Relaxed structures from a DFT study of these cases:
- HfCl4 adsorbed on bare CoSi2(111), ending in a Si-Co-Si trilayer
- the reaction HfCl4 → HfCl3* + Cl* on bare CoSi2(111), ending in a Si-Co-Si trilayer

They can include metastable forms and reference structures, such as a clean host or a free molecule. Learned potentials proposed many of the starting structures, and made any amorphous part.

A slab (Cl4Co27HfSi54), relaxed in r2SCAN+rVV10 with the first 27 atoms held:
86
Lattice="11.2586 0 0 -5.6293 9.7502 0 0 0 25" pbc="T T F"
Si 0 0 6
Si 3.753 0 6
Si 7.506 0 6
Si -1.876 3.25 6
Si 1.876 3.25 6
Si 5.629 3.25 6
Si -3.753 6.5 6
Si 0 6.5 6
Si 3.753 6.5 6
Co 0 2.167 6.766
Co 3.753 2.167 6.766
Co 7.506 2.167 6.766
Co -1.876 5.417 6.766
Co 1.876 5.417 6.766
Co 5.629 5.417 6.766
Co -3.753 8.667 6.766
Co 0 8.667 6.766
Co 3.753 8.667 6.766
Si 1.876 1.083 7.532
Si 5.629 1.083 7.532
Si 9.382 1.083 7.532
Si 0 4.333 7.532
Si 3.753 4.333 7.532
Si 7.506 4.333 7.532
Si -1.876 7.584 7.532
Si 1.876 7.584 7.532
Si 5.629 7.584 7.532
Si 0.025 2.154 9.043
Si 3.753 2.169 9.034
Si 7.493 2.167 9.045
Si -1.88 5.427 9.045
Si 1.881 5.407 9.041
Si 5.631 5.414 9.036
Si -3.755 8.665 9.033
Si -0.009 8.669 9.042
Si 3.763 8.666 9.041
Co 9.393 1.088 9.83
Co 0.004 4.323 9.828
Co 3.758 4.332 9.84
Co 7.504 4.334 9.841
Co 1.878 7.582 9.845
Co 5.631 7.578 9.838
Co 1.903 1.068 9.851
Co 5.611 1.075 9.873
Co -1.88 7.603 9.867
Si 7.511 0.003 10.545
Si 1.884 3.24 10.62
Si -1.876 3.253 10.617
Si 5.628 3.252 10.629
Si -0.001 6.494 10.559
Si 3.76 6.494 10.625
Si 7.504 6.499 10.627
Si -5.617 9.748 10.609
Si -1.873 9.746 10.71
Si 1.904 1.069 12.146
Si 9.411 1.098 12.118
Si 0.007 4.31 12.116
Si 3.758 4.341 12.128
Si 7.506 4.335 12.131
Si 5.624 7.569 12.124
Si 5.595 1.083 12.18
Si -1.901 7.6 12.169
Si 1.887 7.571 12.151
Co 7.516 0.013 12.799
Co -0.012 6.491 12.822
Co 0.014 0.001 12.891
Co 1.882 3.24 12.907
Co -1.865 3.25 12.916
Co 5.621 3.253 12.92
Co 3.745 6.499 12.928
Co 7.493 6.499 12.92
Co -1.878 9.744 13.148
Si 7.512 2.188 13.52
Si -1.885 5.412 13.543
Si 1.868 5.395 13.539
Si 3.779 8.675 13.513
Si 0.003 2.168 13.566
Si 3.745 2.199 13.608
Si 5.625 5.417 13.599
Si -3.786 8.649 13.596
Si 0.025 8.645 13.575
Cl 0.555 8.571 15.672
Hf 3.702 0.017 15.86
Cl 1.66 0.997 16.427
Cl -2.406 7.691 16.826
Cl 5.01 1.662 16.892

A slab (Cl4Co27HfSi54), relaxed in r2SCAN+rVV10 with the first 27 atoms held:
86
Lattice="11.2586 0 0 -5.6293 9.7502 0 0 0 25" pbc="T T F"
Si 0 0 6
Si 3.753 0 6
Si 7.506 0 6
Si -1.876 3.25 6
Si 1.876 3.25 6
Si 5.629 3.25 6
Si -3.753 6.5 6
Si 0 6.5 6
Si 3.753 6.5 6
Co 0 2.167 6.766
Co 3.753 2.167 6.766
Co 7.506 2.167 6.766
Co -1.876 5.417 6.766
Co 1.876 5.417 6.766
Co 5.629 5.417 6.766
Co -3.753 8.667 6.766
Co 0 8.667 6.766
Co 3.753 8.667 6.766
Si 1.876 1.083 7.532
Si 5.629 1.083 7.532
Si 9.382 1.083 7.532
Si 0 4.333 7.532
Si 3.753 4.333 7.532
Si 7.506 4.333 7.532
Si -1.876 7.584 7.532
Si 1.876 7.584 7.532
Si 5.629 7.584 7.532
Si -0.008 2.165 9.038
Si 3.756 2.164 9.043
Si 7.521 2.166 9.039
Si -1.874 5.428 9.033
Si 1.85 5.426 9.044
Si 5.661 5.427 9.044
Si -3.746 8.656 9.038
Si -0.001 8.655 9.038
Si 3.756 8.668 9.044
Co 1.878 1.078 9.843
Co 5.637 1.078 9.842
Co 9.387 1.091 9.848
Co 3.757 4.353 9.828
Co -1.872 7.583 9.847
Co 1.869 7.58 9.838
Co 5.645 7.58 9.838
Co -0.024 4.327 9.865
Co 7.536 4.328 9.866
Si 1.874 3.252 10.509
Si 5.639 3.252 10.51
Si -0.004 6.501 10.65
Si 3.757 6.523 10.614
Si -5.628 9.747 10.61
Si -1.871 9.739 10.624
Si 1.884 9.748 10.607
Si 9.386 3.233 10.698
Si -3.74 6.502 10.65
Si 1.892 1.056 12.137
Si 5.632 1.058 12.138
Si 9.39 1.063 12.128
Si 3.76 4.389 12.118
Si -1.868 7.589 12.137
Si 1.868 7.593 12.125
Si 5.653 7.596 12.125
Si -0.045 4.329 12.168
Si 7.566 4.331 12.17
Co 1.888 3.273 12.756
Co 5.631 3.274 12.757
Co 0.013 0.013 12.905
Co 7.507 0.01 12.899
Co 3.759 6.528 12.915
Co -1.869 9.745 12.935
Co -3.726 6.492 12.954
Co -0.014 6.489 12.952
Co 9.389 3.201 13.136
Si 3.757 2.179 13.413
Si 1.883 5.454 13.508
Si 5.632 5.458 13.506
Si 0.063 2.163 13.557
Si 7.457 2.16 13.557
Si -1.871 5.418 13.648
Si -3.758 8.66 13.608
Si 0.015 8.657 13.604
Si 3.758 8.685 13.565
Cl 6.869 2.668 15.739
Hf 9.399 2.858 15.74
Cl 0.657 2.681 15.754
Cl 9.388 0.75 16.761
Cl -1.869 4.759 17.079

A slab (Cl4Co27HfSi54), relaxed in r2SCAN+rVV10 with the first 27 atoms held:
86
Lattice="11.2586 0 0 -5.6293 9.7502 0 0 0 25" pbc="T T F"
Si 0 0 6
Si 3.753 0 6
Si 7.506 0 6
Si -1.876 3.25 6
Si 1.876 3.25 6
Si 5.629 3.25 6
Si -3.753 6.5 6
Si 0 6.5 6
Si 3.753 6.5 6
Co 0 2.167 6.766
Co 3.753 2.167 6.766
Co 7.506 2.167 6.766
Co -1.876 5.417 6.766
Co 1.876 5.417 6.766
Co 5.629 5.417 6.766
Co -3.753 8.667 6.766
Co 0 8.667 6.766
Co 3.753 8.667 6.766
Si 1.876 1.083 7.532
Si 5.629 1.083 7.532
Si 9.382 1.083 7.532
Si 0 4.333 7.532
Si 3.753 4.333 7.532
Si 7.506 4.333 7.532
Si -1.876 7.584 7.532
Si 1.876 7.584 7.532
Si 5.629 7.584 7.532
Si 3.762 2.13 9.039
Si -0.009 2.162 9.037
Si 7.513 2.168 9.035
Si -1.868 5.432 9.021
Si 5.673 5.416 9.046
Si -3.741 8.671 9.025
Si -0.009 8.666 9.024
Si 1.838 5.421 9.052
Si 3.751 8.701 9.053
Co 1.873 1.072 9.835
Co 3.76 4.322 9.78
Co -1.874 7.587 9.827
Co 5.639 7.598 9.841
Co 5.653 1.059 9.852
Co 9.372 1.104 9.921
Co -0.034 4.319 9.882
Co 7.554 4.328 9.872
Co 1.867 7.611 9.864
Si 3.753 6.495 10.472
Si 0.009 0 10.645
Si 1.884 3.245 10.567
Si 5.639 3.243 10.553
Si -3.739 6.512 10.625
Si -0.01 6.502 10.628
Si -1.874 9.744 10.627
Si 7.512 0 10.695
Si -1.873 3.252 10.721
Si 1.893 1.05 12.109
Si 5.617 1.057 12.122
Si 3.765 4.32 12.056
Si -1.882 7.609 12.093
Si 5.683 7.615 12.135
Si 9.39 1.124 12.183
Si -0.034 4.314 12.177
Si 7.554 4.383 12.152
Si 1.862 7.606 12.158
Co 3.774 6.478 12.725
Co 1.92 3.267 12.842
Co 5.626 3.281 12.824
Co 3.757 0.017 12.947
Co -3.74 6.523 12.941
Co 0.012 6.484 12.926
Co 11.233 0.013 12.99
Co 1.904 9.747 13.082
Co 9.357 3.2 13.283
Si 7.374 2.225 13.446
Si 0.197 2.17 13.54
Si 3.77 2.19 13.531
Si 1.914 5.414 13.462
Si 5.63 5.421 13.488
Si 3.798 8.522 13.549
Si -1.869 5.545 13.578
Si -0.088 8.598 13.556
Si -3.734 8.677 13.622
Hf 9.788 1.052 15.246
Cl 7.231 0.945 15.404
Cl -1.96 3.505 15.593
Cl 3.794 8.308 15.797
Cl -0.105 1.098 17.124

A slab (Cl4Co27HfSi54), relaxed in r2SCAN+rVV10 with the first 27 atoms held:
86
Lattice="11.2586 0 0 -5.6293 9.7502 0 0 0 25" pbc="T T F"
Si 0 0 6
Si 3.753 0 6
Si 7.506 0 6
Si -1.876 3.25 6
Si 1.876 3.25 6
Si 5.629 3.25 6
Si -3.753 6.5 6
Si 0 6.5 6
Si 3.753 6.5 6
Co 0 2.167 6.766
Co 3.753 2.167 6.766
Co 7.506 2.167 6.766
Co -1.876 5.417 6.766
Co 1.876 5.417 6.766
Co 5.629 5.417 6.766
Co -3.753 8.667 6.766
Co 0 8.667 6.766
Co 3.753 8.667 6.766
Si 1.876 1.083 7.532
Si 5.629 1.083 7.532
Si 9.382 1.083 7.532
Si 0 4.333 7.532
Si 3.753 4.333 7.532
Si 7.506 4.333 7.532
Si -1.876 7.584 7.532
Si 1.876 7.584 7.532
Si 5.629 7.584 7.532
Si 3.77 2.162 9.044
Si 7.511 2.171 9.03
Si -1.873 5.418 9.035
Si 1.88 5.437 9.043
Si 5.63 5.417 9.032
Si -3.739 8.653 9.045
Si 0.009 8.665 9.033
Si 3.743 8.655 9.039
Si -0.015 2.175 9.051
Co 1.876 1.081 9.823
Co 5.658 1.071 9.848
Co 9.365 1.069 9.85
Co 3.756 4.334 9.827
Co 7.506 4.337 9.824
Co 5.633 7.579 9.836
Co 0.004 4.357 9.855
Co -1.848 7.571 9.864
Co 1.861 7.595 9.893
Si 3.761 0.002 10.587
Si 9.38 3.25 10.599
Si 1.881 3.251 10.614
Si 5.634 3.251 10.611
Si -3.746 6.5 10.626
Si 3.755 6.499 10.624
Si 5.628 9.747 10.619
Si 0.01 6.497 10.715
Si 1.878 9.746 10.707
Si 1.881 1.078 12.115
Si 5.659 1.12 12.127
Si 9.365 1.057 12.143
Si 0.011 4.347 12.15
Si 3.772 4.325 12.112
Si 7.5 4.339 12.102
Si 5.649 7.57 12.126
Si -1.862 7.577 12.15
Si 1.864 7.604 12.193
Co 3.772 0.011 12.865
Co 1.878 3.236 12.911
Co 9.389 3.23 12.874
Co 5.643 3.264 12.91
Co -3.738 6.508 12.929
Co 3.755 6.509 12.908
Co 5.631 9.745 12.91
Co 0 6.474 13.087
Co 7.503 0.006 13.162
Si 0.008 2.151 13.548
Si -1.953 5.336 13.541
Si 3.76 2.177 13.561
Si 7.506 2.219 13.588
Si 1.962 5.354 13.551
Si 5.628 5.423 13.601
Si -3.751 8.684 13.564
Si 3.801 8.655 13.599
Si -0.038 8.754 13.607
Cl -0.141 7.323 15.283
Hf 7.637 0.055 15.829
Cl 9.087 1.7 16.573
Cl 5.601 0.7 16.738
Cl 2.873 7.922 16.883

A slab (Cl4Co27HfSi54), relaxed in r2SCAN+rVV10 with the first 27 atoms held:
86
Lattice="11.2586 0 0 -5.6293 9.7502 0 0 0 25" pbc="T T F"
Si 0 0 6
Si 3.753 0 6
Si 7.506 0 6
Si -1.876 3.25 6
Si 1.876 3.25 6
Si 5.629 3.25 6
Si -3.753 6.5 6
Si 0 6.5 6
Si 3.753 6.5 6
Co 0 2.167 6.766
Co 3.753 2.167 6.766
Co 7.506 2.167 6.766
Co -1.876 5.417 6.766
Co 1.876 5.417 6.766
Co 5.629 5.417 6.766
Co -3.753 8.667 6.766
Co 0 8.667 6.766
Co 3.753 8.667 6.766
Si 1.876 1.083 7.532
Si 5.629 1.083 7.532
Si 9.382 1.083 7.532
Si 0 4.333 7.532
Si 3.753 4.333 7.532
Si 7.506 4.333 7.532
Si -1.876 7.584 7.532
Si 1.876 7.584 7.532
Si 5.629 7.584 7.532
Si 3.78 2.161 9.041
Si 7.502 2.16 9.032
Si -1.875 5.415 9.038
Si 1.878 5.416 9.041
Si 5.632 5.412 9.037
Si -0.003 8.677 9.024
Si 3.718 8.655 9.047
Si -0.001 2.184 9.052
Si -3.718 8.657 9.051
Co 1.894 1.085 9.822
Co 5.649 1.078 9.849
Co 9.371 1.073 9.834
Co 3.763 4.33 9.836
Co 7.507 4.328 9.83
Co 5.622 7.584 9.811
Co 0.001 4.359 9.888
Co -1.838 7.564 9.883
Co 1.838 7.572 9.862
Si -5.628 9.748 10.52
Si 3.773 0.001 10.611
Si 5.633 3.238 10.632
Si 9.376 3.247 10.574
Si 1.891 3.253 10.573
Si -3.749 6.495 10.564
Si 3.751 6.498 10.574
Si 0.006 6.493 10.719
Si 1.882 9.743 10.656
Si 1.93 1.1 12.107
Si 5.677 1.085 12.131
Si 9.371 1.078 12.128
Si 3.797 4.342 12.127
Si 7.461 4.298 12.108
Si 1.848 7.567 12.109
Si 5.652 7.579 12.104
Si 0.011 4.369 12.189
Si -1.817 7.567 12.181
Co 0.049 0.022 12.784
Co 9.376 3.25 12.849
Co -3.741 6.496 12.837
Co 3.763 0.005 12.897
Co 1.896 3.252 12.855
Co 3.75 6.546 12.862
Co 5.629 3.236 12.951
Co 1.923 9.687 13.005
Co 0.101 6.52 13.242
Si 0.017 2.172 13.463
Si -1.959 5.368 13.498
Si 5.645 5.426 13.538
Si -3.736 8.665 13.484
Si 3.892 8.707 13.527
Si 3.76 2.155 13.574
Si 7.517 2.152 13.586
Si 2.017 5.327 13.599
Si -0.041 8.808 13.606
Hf 1.894 7.707 15.154
Cl -0.945 5.948 15.312
Cl 4.083 8.667 15.87
Cl 2.337 5.375 15.952
Cl 0.808 8.486 17.066

A slab (Cl4Co27HfSi54), relaxed in r2SCAN+rVV10 with the first 27 atoms held:
86
Lattice="11.2586 0 0 -5.6293 9.7502 0 0 0 25" pbc="T T F"
Si 0 0 6
Si 3.753 0 6
Si 7.506 0 6
Si -1.876 3.25 6
Si 1.876 3.25 6
Si 5.629 3.25 6
Si -3.753 6.5 6
Si 0 6.5 6
Si 3.753 6.5 6
Co 0 2.167 6.766
Co 3.753 2.167 6.766
Co 7.506 2.167 6.766
Co -1.876 5.417 6.766
Co 1.876 5.417 6.766
Co 5.629 5.417 6.766
Co -3.753 8.667 6.766
Co 0 8.667 6.766
Co 3.753 8.667 6.766
Si 1.876 1.083 7.532
Si 5.629 1.083 7.532
Si 9.382 1.083 7.532
Si 0 4.333 7.532
Si 3.753 4.333 7.532
Si 7.506 4.333 7.532
Si -1.876 7.584 7.532
Si 1.876 7.584 7.532
Si 5.629 7.584 7.532
Si 3.755 2.175 9.034
Si 7.507 2.175 9.034
Si -1.883 5.411 9.027
Si 1.886 5.412 9.027
Si 5.632 5.392 9.037
Si 0.002 8.661 9.038
Si 0.002 2.211 9.051
Si -3.732 8.646 9.053
Si 3.737 8.646 9.053
Co 1.874 1.095 9.822
Co 5.631 1.083 9.828
Co 9.389 1.095 9.821
Co 3.752 4.324 9.841
Co 7.512 4.323 9.84
Co 5.634 7.563 9.832
Co 0.003 4.379 9.856
Co -1.846 7.561 9.892
Co 1.854 7.563 9.893
Si 0.002 0.002 10.516
Si 3.757 0.003 10.559
Si 7.507 0.006 10.56
Si -1.866 3.254 10.632
Si 1.874 3.253 10.633
Si 5.633 3.255 10.631
Si 3.756 6.481 10.624
Si 7.511 6.481 10.624
Si 0.005 6.501 10.712
Si 1.888 1.085 12.121
Si 5.636 1.142 12.108
Si 9.382 1.085 12.12
Si 3.755 4.294 12.124
Si 7.515 4.293 12.123
Si 0.004 4.374 12.105
Si 5.635 7.512 12.122
Si -1.838 7.537 12.192
Si 1.848 7.537 12.193
Co -1.864 9.748 12.83
Co 1.873 9.748 12.83
Co 5.634 9.697 12.781
Co -1.809 3.235 12.949
Co 5.634 3.254 12.943
Co 3.755 6.476 12.919
Co 7.512 6.475 12.918
Co 1.816 3.236 12.951
Co 0.003 6.4 13.295
Si -3.746 8.649 13.479
Si 3.754 8.648 13.478
Si 0.004 8.763 13.502
Si 0.003 2.033 13.55
Si 3.742 2.165 13.569
Si 7.522 2.164 13.568
Si -1.994 5.345 13.595
Si 2.001 5.346 13.595
Si 5.631 5.41 13.619
Hf 0.005 4.226 15.31
Cl 0.007 7.628 15.331
Cl 0.003 1.818 15.906
Cl -1.785 4.843 16.701
Cl 1.791 4.84 16.707
